Relaxed surfaces of Mg2ZnTe3 (Cmc21)

Miller indices refer to the conventional cell with roughly a = 13.5 Å, b = 7.8 Å, c = 7.3 Å. A slab's termination, or an adsorbate's site, needn't be the most stable one. Unless it was free, the lattice is the bulk crystal's, which may come from another functional.

A (100) slab (8 Mg, 12 Te and 4 Zn atoms), relaxed in r2SCAN with the first 8 atoms held:
24
Lattice="7.3296 0 0 0 7.7798 0 0 0 25.6433" pbc="T T F"
Mg 0.007 1.308 11.679
Te 4.538 1.351 11.742
Te 0.873 6.428 11.742
Mg 3.671 6.472 11.679
Zn 3.667 2.634 13.902
Te 1.002 2.689 13.902
Zn 0.002 5.146 13.902
Te 4.667 5.091 13.902
Te 4.604 1.286 7.023
Te 0.939 6.494 7.023
Zn 7.025 0.832 7.747
Zn 3.36 6.948 7.747
Mg 3.693 2.542 9.327
Te 0.873 2.551 9.327
Mg 0.028 5.237 9.327
Te 4.537 5.229 9.327
Te 4.553 1.359 16.058
Te 0.888 6.42 16.058
Mg 0.051 1.327 16.195
Mg 3.716 6.453 16.195
Mg 3.32 3.029 17.897
Mg 6.985 4.751 17.897
Te 0.79 2.398 18.633
Te 4.455 5.381 18.633

A (110) slab (8 Mg, 12 Te and 4 Zn atoms), relaxed in r2SCAN:
24
Lattice="7.3296 0 0 0 7.7835 0 0 0 25.716" pbc="T T F"
Te 4.681 4.395 7.025
Te 0.841 7.174 7.049
Zn 7.052 4.991 7.794
Mg 3.413 6.674 7.788
Mg 0.085 0.638 9.402
Te 0.943 3.324 9.413
Mg 3.77 3.277 9.385
Te 4.6 0.606 9.608
Te 4.605 4.642 11.708
Mg 0.08 4.571 11.773
Te 1.059 7.203 11.766
Zn 3.732 7.161 11.814
Zn 0.067 0.623 13.902
Mg 3.745 3.213 13.943
Te 4.724 0.58 13.95
Te 0.94 3.142 14.008
Te 0.935 7.177 16.108
Mg 0.105 4.506 16.331
Te 4.607 4.46 16.303
Mg 3.75 7.145 16.313
Mg 7.078 1.109 17.928
Zn 3.387 2.792 17.922
Te 4.505 0.61 18.667
Te 1.016 3.389 18.691

A (100) slab (8 Mg, 12 Te and 4 Zn atoms), relaxed in r2SCAN:
24
Lattice="7.3296 0 0 0 7.7798 0 0 0 25.5083" pbc="T T F"
Te 0.848 2.412 7.014
Te 4.513 5.368 7.014
Mg 3.413 2.98 7.73
Mg 7.078 4.8 7.73
Zn 0.082 1.3 9.259
Zn 3.747 6.48 9.259
Te 4.719 1.197 9.406
Te 1.054 6.582 9.406
Te 0.949 2.554 11.485
Te 4.614 5.226 11.485
Mg 3.756 2.555 11.668
Mg 0.091 5.225 11.668
Mg 0.091 1.335 13.84
Mg 3.756 6.445 13.84
Te 4.614 1.336 14.024
Te 0.949 6.444 14.024
Te 1.054 2.693 16.103
Te 4.719 5.087 16.103
Zn 3.747 2.59 16.249
Zn 0.082 5.189 16.249
Mg 7.078 0.91 17.778
Mg 3.413 6.87 17.778
Te 4.513 1.478 18.494
Te 0.848 6.302 18.494

A (310) slab (12 Mg, 18 Te and 6 Zn atoms), relaxed in r2SCAN:
36
Lattice="7.3296 0 0 0 13.4772 0 0 0 23.6061" pbc="T T F"
Te 0.786 1.127 6.935
Te 0.97 5.707 7.109
Te 0.781 10.033 7.062
Mg 3.277 1.15 7.882
Mg 3.314 10.036 7.925
Zn 3.334 5.668 7.984
Mg 0.151 3.382 8.416
Zn 0.204 7.857 8.408
Mg 0.137 12.366 8.44
Te 4.621 3.465 8.557
Te 4.756 7.773 8.56
Te 4.615 12.354 8.696
Te 0.992 7.874 10.988
Te 0.968 3.277 11.133
Te 1.079 12.448 11.132
Mg 3.775 3.354 11.249
Mg 3.794 7.859 11.213
Zn 3.752 12.39 11.24
Zn 0.087 1.096 12.366
Mg 0.129 5.627 12.393
Mg 0.11 10.132 12.357
Te 4.744 1.038 12.474
Te 4.633 10.209 12.473
Te 4.657 5.612 12.619
Te 0.95 1.132 14.91
Te 1.092 5.713 15.046
Te 0.956 10.02 15.049
Mg 3.802 1.12 15.166
Zn 3.869 5.628 15.198
Mg 3.816 10.104 15.19
Zn 6.999 7.818 15.622
Mg 6.979 3.449 15.681
Mg 6.942 12.336 15.725
Te 4.446 3.453 16.544
Te 4.635 7.779 16.497
Te 4.451 12.359 16.671

A (010) slab (12 Mg, 18 Te and 6 Zn atoms), relaxed in r2SCAN:
36
Lattice="7.3296 0 0 0 13.4836 0 0 0 23.5869" pbc="T T F"
Te 4.62 0 6.956
Te 4.454 4.573 7.068
Te 4.454 8.911 7.068
Zn 6.936 0 7.927
Mg 6.988 4.517 7.923
Mg 6.988 8.967 7.923
Mg 3.813 2.223 8.418
Zn 3.872 6.742 8.429
Mg 3.813 11.261 8.418
Te 0.949 2.153 8.548
Te 0.949 11.331 8.548
Te 1.103 6.742 8.678
Te 4.766 6.742 10.978
Te 4.633 2.158 11.133
Te 4.633 11.326 11.133
Mg 0.112 2.219 11.242
Zn 0.104 6.742 11.164
Mg 0.112 11.264 11.242
Mg 3.777 4.522 12.344
Mg 3.777 8.961 12.344
Zn 3.769 0 12.423
Te 0.969 4.584 12.454
Te 0.969 8.9 12.454
Te 1.101 0 12.609
Te 4.768 0 14.909
Te 4.614 4.589 15.039
Te 4.614 8.895 15.039
Zn 0.207 0 15.158
Mg 0.148 4.519 15.169
Mg 0.148 8.964 15.169
Mg 3.323 2.225 15.664
Zn 3.271 6.742 15.659
Mg 3.323 11.259 15.664
Te 0.789 2.169 16.519
Te 0.789 11.315 16.519
Te 0.955 6.742 16.631

A (100) slab (16 Mg, 24 Te and 8 Zn atoms), relaxed in r2SCAN:
48
Lattice="7.3296 0 0 0 15.5596 0 0 0 27.8036" pbc="T T F"
Te 4.647 1.297 7.067
Te 0.982 14.262 7.067
Zn 7.049 0.801 7.797
Zn 3.385 14.758 7.797
Te 4.476 5.379 9.119
Te 0.811 10.181 9.119
Te 0.96 2.528 9.342
Mg 3.815 2.703 9.331
Mg 0.15 12.857 9.331
Te 4.625 13.032 9.342
Mg 6.989 4.892 9.895
Mg 3.324 10.667 9.895
Mg 3.742 6.386 11.574
Mg 0.077 9.174 11.574
Mg 0.114 1.269 11.718
Te 4.635 1.393 11.72
Te 0.929 6.473 11.745
Te 4.593 9.087 11.745
Te 0.97 14.167 11.72
Mg 3.779 14.29 11.718
Te 1.096 2.716 13.902
Zn 3.777 2.653 13.902
Te 4.726 5.126 13.902
Zn 0.066 5.187 13.902
Te 1.061 10.433 13.902
Zn 3.731 10.373 13.902
Te 4.761 12.844 13.902
Zn 0.112 12.907 13.902
Mg 0.114 1.269 16.085
Te 4.635 1.393 16.083
Te 0.929 6.473 16.059
Te 4.593 9.087 16.059
Te 0.97 14.167 16.083
Mg 3.779 14.29 16.085
Mg 3.742 6.386 16.23
Mg 0.077 9.174 16.23
Mg 6.989 4.892 17.909
Mg 3.324 10.667 17.909
Te 0.96 2.528 18.462
Mg 3.815 2.703 18.473
Mg 0.15 12.857 18.473
Te 4.625 13.032 18.462
Te 4.476 5.379 18.684
Te 0.811 10.181 18.684
Zn 7.049 0.801 20.007
Zn 3.385 14.758 20.007
Te 4.647 1.297 20.736
Te 0.982 14.262 20.736
